Relaxed structures from a DFT study of the reaction C2H4(g) → C2H4* (addition to dangling bonds; one C atom bonds to each site) at the two atoms of one dimer (bare Ge and bare Ge) on otherwise Cl-covered Si(001)-2×1

They can include metastable forms and reference structures, such as a clean host or a free molecule. Learned potentials proposed many of the starting structures, and made any amorphous part.

A slab (C2Cl14Ge2H36Si110), relaxed in r2SCAN+rVV10 with the first 64 atoms held:
164
Lattice="15.3748 0 0 0 15.3748 0 0 0 25" pbc="T T F"
H 1.922 0.789 6
H 5.766 0.789 6
H 9.609 0.789 6
H 13.453 0.789 6
H 1.922 3.055 6
H 5.766 3.055 6
H 9.609 3.055 6
H 13.453 3.055 6
H 1.922 4.633 6
H 5.766 4.633 6
H 9.609 4.633 6
H 13.453 4.633 6
H 1.922 6.899 6
H 5.766 6.899 6
H 9.609 6.899 6
H 13.453 6.899 6
H 1.922 8.476 6
H 5.766 8.476 6
H 9.609 8.476 6
H 13.453 8.476 6
H 1.922 10.742 6
H 5.766 10.742 6
H 9.609 10.742 6
H 13.453 10.742 6
H 1.922 12.32 6
H 5.766 12.32 6
H 9.609 12.32 6
H 13.453 12.32 6
H 1.922 14.586 6
H 5.766 14.586 6
H 9.609 14.586 6
H 13.453 14.586 6
Si 1.922 1.922 6.968
Si 5.766 1.922 6.968
Si 9.609 1.922 6.968
Si 13.453 1.922 6.968
Si 1.922 5.766 6.968
Si 5.766 5.766 6.968
Si 9.609 5.766 6.968
Si 13.453 5.766 6.968
Si 1.922 9.609 6.968
Si 5.766 9.609 6.968
Si 9.609 9.609 6.968
Si 13.453 9.609 6.968
Si 1.922 13.453 6.968
Si 5.766 13.453 6.968
Si 9.609 13.453 6.968
Si 13.453 13.453 6.968
Si 0 1.922 8.327
Si 3.844 1.922 8.327
Si 7.687 1.922 8.327
Si 11.531 1.922 8.327
Si 0 5.766 8.327
Si 3.844 5.766 8.327
Si 7.687 5.766 8.327
Si 11.531 5.766 8.327
Si 0 9.609 8.327
Si 3.844 9.609 8.327
Si 7.687 9.609 8.327
Si 11.531 9.609 8.327
Si 0 13.453 8.327
Si 3.844 13.453 8.327
Si 7.687 13.453 8.327
Si 11.531 13.453 8.327
Si 3.875 0 9.683
Si 7.657 0 9.685
Si 11.559 0 9.686
Si 15.343 0 9.685
Si 3.877 3.844 9.684
Si 7.658 3.841 9.681
Si 11.559 3.844 9.686
Si 15.343 3.843 9.684
Si 3.88 7.687 9.683
Si 7.656 7.687 9.682
Si 11.558 7.687 9.682
Si 15.345 7.687 9.684
Si 3.878 11.531 9.684
Si 7.658 11.534 9.681
Si 11.559 11.531 9.687
Si 15.343 11.531 9.684
Si 1.922 0 10.963
Si 9.608 0 10.971
Si 1.922 3.843 10.961
Si 9.606 3.845 10.967
Si 1.925 7.687 10.96
Si 9.609 7.687 10.961
Si 1.922 11.531 10.961
Si 9.606 11.53 10.967
Si 5.765 0 11.118
Si 13.45 0 11.121
Si 5.771 3.845 11.117
Si 13.452 3.845 11.122
Si 5.767 7.687 11.121
Si 13.451 7.687 11.115
Si 5.771 11.529 11.118
Si 13.452 11.53 11.121
Si 1.922 1.922 12.285
Si 9.603 1.925 12.293
Si 1.927 5.766 12.283
Si 9.574 5.768 12.285
Si 1.927 9.609 12.283
Si 9.574 9.606 12.285
Si 1.923 13.452 12.285
Si 9.603 13.45 12.293
Si 5.767 1.922 12.512
Si 13.45 1.923 12.52
Si 5.801 5.762 12.514
Si 13.455 5.772 12.519
Si 5.802 9.612 12.515
Si 13.456 9.603 12.519
Si 5.767 13.452 12.512
Si 13.45 13.452 12.52
Si 11.421 5.736 13.737
Si 3.774 5.756 13.742
Si 3.774 9.619 13.742
Si 11.422 9.639 13.737
Si 0.093 1.921 13.767
Si 3.753 1.922 13.765
Si 7.773 1.926 13.776
Si 11.436 1.917 13.776
Si 0.101 5.77 13.773
Si 7.79 5.857 13.804
Si 7.79 9.516 13.805
Si 0.101 9.604 13.773
Si 7.773 13.448 13.776
Si 0.093 13.453 13.766
Si 3.753 13.453 13.765
Si 11.436 13.458 13.775
Si 8.365 3.88 14.948
Si 3.189 7.688 14.945
Ge 10.634 7.688 14.903
Si 8.367 11.494 14.949
Si 0.715 0 14.98
Si 3.134 0 14.978
Si 8.388 0 14.983
Si 10.807 0 14.987
Si 0.719 3.844 14.975
Si 3.139 3.848 14.974
Si 10.784 3.842 14.96
Si 0.776 7.687 14.976
Si 0.72 11.531 14.975
Si 3.139 11.527 14.974
Si 10.785 11.533 14.959
Ge 8.075 7.686 15.446
H 12.795 6.742 16.49
H 12.815 8.596 16.475
C 12.268 7.676 16.644
Cl 0.011 -0.001 16.916
Cl 3.835 0 16.915
Cl 7.692 -0.001 16.923
Cl 11.512 0.001 16.925
Cl -0.001 3.855 16.911
Cl 3.835 3.852 16.913
Cl 7.706 3.895 16.91
Cl 11.499 3.942 16.909
Cl 3.941 7.688 16.866
Cl 11.504 11.436 16.908
Cl 0.001 11.519 16.911
Cl 3.836 11.524 16.913
Cl 7.708 11.478 16.911
Cl 0.206 7.686 16.971
C 11.012 7.694 17.183
H 10.522 6.776 17.486
H 10.543 8.629 17.471

A slab (C2Cl14Ge2H36Si110), relaxed in r2SCAN+rVV10 with the first 64 atoms held:
164
Lattice="15.3748 0 0 0 15.3748 0 0 0 25" pbc="T T F"
H 1.922 0.789 6
H 5.766 0.789 6
H 9.609 0.789 6
H 13.453 0.789 6
H 1.922 3.055 6
H 5.766 3.055 6
H 9.609 3.055 6
H 13.453 3.055 6
H 1.922 4.633 6
H 5.766 4.633 6
H 9.609 4.633 6
H 13.453 4.633 6
H 1.922 6.899 6
H 5.766 6.899 6
H 9.609 6.899 6
H 13.453 6.899 6
H 1.922 8.476 6
H 5.766 8.476 6
H 9.609 8.476 6
H 13.453 8.476 6
H 1.922 10.742 6
H 5.766 10.742 6
H 9.609 10.742 6
H 13.453 10.742 6
H 1.922 12.32 6
H 5.766 12.32 6
H 9.609 12.32 6
H 13.453 12.32 6
H 1.922 14.586 6
H 5.766 14.586 6
H 9.609 14.586 6
H 13.453 14.586 6
Si 1.922 1.922 6.968
Si 5.766 1.922 6.968
Si 9.609 1.922 6.968
Si 13.453 1.922 6.968
Si 1.922 5.766 6.968
Si 5.766 5.766 6.968
Si 9.609 5.766 6.968
Si 13.453 5.766 6.968
Si 1.922 9.609 6.968
Si 5.766 9.609 6.968
Si 9.609 9.609 6.968
Si 13.453 9.609 6.968
Si 1.922 13.453 6.968
Si 5.766 13.453 6.968
Si 9.609 13.453 6.968
Si 13.453 13.453 6.968
Si 0 1.922 8.327
Si 3.844 1.922 8.327
Si 7.687 1.922 8.327
Si 11.531 1.922 8.327
Si 0 5.766 8.327
Si 3.844 5.766 8.327
Si 7.687 5.766 8.327
Si 11.531 5.766 8.327
Si 0 9.609 8.327
Si 3.844 9.609 8.327
Si 7.687 9.609 8.327
Si 11.531 9.609 8.327
Si 0 13.453 8.327
Si 3.844 13.453 8.327
Si 7.687 13.453 8.327
Si 11.531 13.453 8.327
Si 3.872 0 9.683
Si 7.647 0 9.677
Si 11.557 0 9.682
Si 15.344 0 9.681
Si 3.881 3.844 9.685
Si 7.657 3.845 9.685
Si 11.556 3.844 9.685
Si 15.345 3.844 9.683
Si 3.885 7.687 9.684
Si 7.662 7.687 9.692
Si 11.556 7.687 9.685
Si 15.346 7.687 9.685
Si 3.881 11.531 9.685
Si 7.657 11.53 9.685
Si 11.556 11.531 9.685
Si 15.345 11.53 9.683
Si 1.92 0 10.963
Si 9.597 0 10.952
Si 1.925 3.842 10.96
Si 9.607 3.852 10.972
Si 1.929 7.687 10.957
Si 9.617 7.687 10.981
Si 1.925 11.532 10.96
Si 9.607 11.522 10.972
Si 5.76 0 11.117
Si 13.452 0 11.111
Si 13.45 3.843 11.114
Si 5.77 3.852 11.126
Si 5.77 7.687 11.129
Si 13.449 7.687 11.114
Si 5.77 11.522 11.126
Si 13.45 11.532 11.114
Si 1.919 1.922 12.285
Si 9.59 1.918 12.273
Si 1.934 5.766 12.279
Si 9.583 5.767 12.312
Si 1.934 9.609 12.279
Si 9.583 9.608 12.312
Si 1.919 13.452 12.285
Si 9.59 13.457 12.273
Si 5.764 1.922 12.512
Si 13.451 1.92 12.508
Si 5.801 5.768 12.533
Si 13.454 5.767 12.512
Si 5.801 9.606 12.533
Si 13.454 9.607 12.512
Si 5.763 13.452 12.512
Si 13.451 13.455 12.508
Si 11.427 1.905 13.736
Si 11.427 13.469 13.736
Si 0.088 1.92 13.765
Si 3.75 1.922 13.765
Si 7.771 1.924 13.77
Si 11.443 5.729 13.766
Si 0.099 5.763 13.752
Si 3.765 5.765 13.759
Si 7.792 5.862 13.827
Si 7.792 9.512 13.827
Si 0.099 9.611 13.752
Si 3.765 9.61 13.759
Si 11.443 9.645 13.766
Si 0.088 13.454 13.765
Si 3.75 13.453 13.765
Si 7.771 13.45 13.77
Si 8.369 3.873 14.949
Ge 10.598 7.687 14.912
Si 8.369 11.501 14.949
Si 0.711 0 14.979
Si 3.13 0 14.977
Si 8.391 0 14.977
Si 10.809 0 14.967
Si 0.713 3.845 14.97
Si 3.133 3.847 14.975
Si 10.788 3.804 14.952
Si 0.722 7.687 14.955
Si 3.142 7.687 14.97
Si 0.713 11.529 14.97
Si 3.133 11.527 14.975
Si 10.788 11.57 14.952
Ge 8.109 7.688 15.469
H 12.574 6.446 16.69
H 12.578 8.926 16.694
Cl 0.011 -0.001 16.917
Cl 3.832 0 16.914
Cl 7.701 -0.001 16.918
Cl 11.536 0 16.895
Cl 11.494 3.69 16.9
Cl 3.827 3.845 16.915
Cl 7.719 3.871 16.914
Cl 15.363 3.866 16.904
Cl 3.849 7.687 16.908
Cl 15.352 7.687 16.895
Cl 3.827 11.53 16.915
Cl 7.718 11.503 16.914
Cl 15.363 11.507 16.904
Cl 11.494 11.686 16.9
C 11.688 7.009 16.962
C 11.69 8.366 16.964
H 10.847 6.444 17.348
H 10.851 8.932 17.352
